Relaxed structures from a DFT study of the aqueous equilibrium [TeO(HO2)(OH)4]⁻ + H2O2 ⇌ [TeO(HO2)2(OH)3]⁻ + H2O; ligand, in any protonation state: peroxide

They can include metastable forms and fragments. Learned potentials proposed many of the starting structures.

A dissolved species (5 H, 8 O and 1 Te atoms, charge -1, singlet), relaxed in B3LYP-D4 in a continuum of water:
14
pbc="F F F"
Te -0.116 -0.14 0.415
O 1.469 2.307 0.738
O 1.624 1 0.179
O -0.024 -1.043 -2.41
O -0.355 0.118 -1.654
O 0.047 -0.331 2.249
O -1.204 1.539 0.394
O -1.799 -1.187 0.212
O 1.075 -1.685 0
H 1.727 2.186 1.672
H -0.872 -1.524 -2.467
H -0.59 2.278 0.574
H -1.975 -1.639 1.056
H 0.992 -1.879 -0.956

A dissolved species (5 H, 8 O and 1 Te atoms, charge -1, singlet), relaxed in B3LYP-D4 in a continuum of water:
14
pbc="F F F"
Te 0.001 0.159 -0.301
O -2.212 1.927 0.421
O -0.93 1.516 0.962
O 0.053 -1.993 1.715
O -0.858 -1.389 0.793
O -1.501 0.166 -1.407
O 1.024 1.62 -1.167
O 1.442 0.285 1.056
O 0.989 -1.223 -1.333
H -2.29 1.344 -0.388
H 0.453 -2.715 1.193
H 0.553 1.876 -1.98
H 1.329 -0.481 1.656
H 1.947 -1.092 -1.218

A dissolved species (5 H, 8 O and 1 Te atoms, charge -1, singlet), relaxed in B3LYP-D4 in a continuum of water:
14
pbc="F F F"
Te 0.036 -0.375 -0.218
O -0.72 1.567 -0.232
O -1.339 1.945 0.992
O 1.8 0.7 0.013
O 2.94 -0.196 0.077
O -1.774 -1.092 -0.597
O 1.008 -1.961 -0.219
O 0.05 -0.037 -2.183
O -0.278 -0.443 1.749
H -2.283 1.748 0.833
H 2.501 -1.091 -0.019
H -2.139 -1.463 0.225
H 0.925 0.309 -2.431
H -0.727 0.388 2.01

A dissolved species (5 H, 8 O and 1 Te atoms, charge -1, singlet), relaxed in B3LYP-D4 in a continuum of water:
14
pbc="F F F"
Te 0.177 0.267 0.281
O -2.164 -1.306 -0.504
O -1.291 -0.331 -1.081
O 2.068 -0.164 -1.897
O 1.214 0.893 -1.393
O 1.124 -1.346 0.244
O 1.36 1.2 1.554
O -0.592 2.096 0.119
O -1.047 -0.166 1.781
H -1.725 -2.152 -0.717
H 1.953 -0.869 -1.193
H -1.387 2.042 -0.442
H 2.059 0.579 1.828
H -1.749 -0.744 1.42

A dissolved species (5 H, 8 O and 1 Te atoms, charge -1, singlet), relaxed in B3LYP-D4 in a continuum of water:
14
pbc="F F F"
Te 0.255 0.127 -0.188
O -1.336 -1.732 1.449
O -0.241 -0.825 1.594
O 0.223 2.702 1.199
O -0.706 1.83 0.504
O 0.484 0.942 -1.98
O 0.989 -1.611 -0.816
O 1.844 0.717 0.591
O -1.552 -0.293 -0.89
H -0.898 -2.574 1.22
H 1.359 1.37 -2.01
H 0.483 -1.918 -1.591
H 1.068 2.168 1.166
H -1.972 -0.902 -0.247

A dissolved species with 12 outer waters (29 H, 20 O and 1 Te atoms, charge -1, singlet), relaxed in B3LYP-D4 in a continuum of water:
50
pbc="F F F"
Te 0.065 -0.081 1.35
O -1.841 1.897 2.33
O -0.69 1.169 2.817
O 0.124 -2.693 2.691
O -0.759 -1.587 2.515
O -1.563 0.112 0.425
O 1.035 1.423 0.521
O 1.658 -0.141 2.539
O 0.8 -1.412 0.11
H -2.112 1.348 1.539
H -0.18 -3.305 1.953
H 0.656 1.663 -0.379
H 1.663 -0.995 3.01
H 1.782 -1.567 0.251
O 3.611 0.879 -0.427
H 3.363 0.945 -1.376
H 2.768 1.101 0.029
O -3.441 -1.819 -2.638
H -3.051 -2.447 -3.266
H -2.806 -1.06 -2.611
O 0.225 2.258 -1.884
H -0.541 1.692 -2.138
H -0.126 3.168 -1.716
O -0.713 4.692 -1.092
H -0.17 5.458 -1.332
H -0.491 4.501 -0.144
O -1.474 -1.002 5.157
H -1.63 -1.889 5.513
H -1.223 -1.155 4.22
O -1.596 0.202 -2.276
H -0.797 -0.326 -2.525
H -1.593 0.161 -1.282
O -0.933 -4.149 0.735
H -0.314 -4.238 -0.005
H -1.62 -3.5 0.418
O -2.806 -2.318 0.057
H -2.371 -1.449 0.238
H -3.063 -2.263 -0.89
O 0.75 -1.204 -2.653
H 1.392 -0.489 -2.855
H 0.787 -1.292 -1.674
O 3.439 -1.743 0.257
H 3.628 -0.812 -0.037
H 3.724 -2.306 -0.478
O -0.068 3.893 1.441
H 0.517 3.145 1.199
H -0.855 3.417 1.78
O 2.414 1.056 -2.951
H 1.668 1.644 -2.679
H 2.753 1.416 -3.784
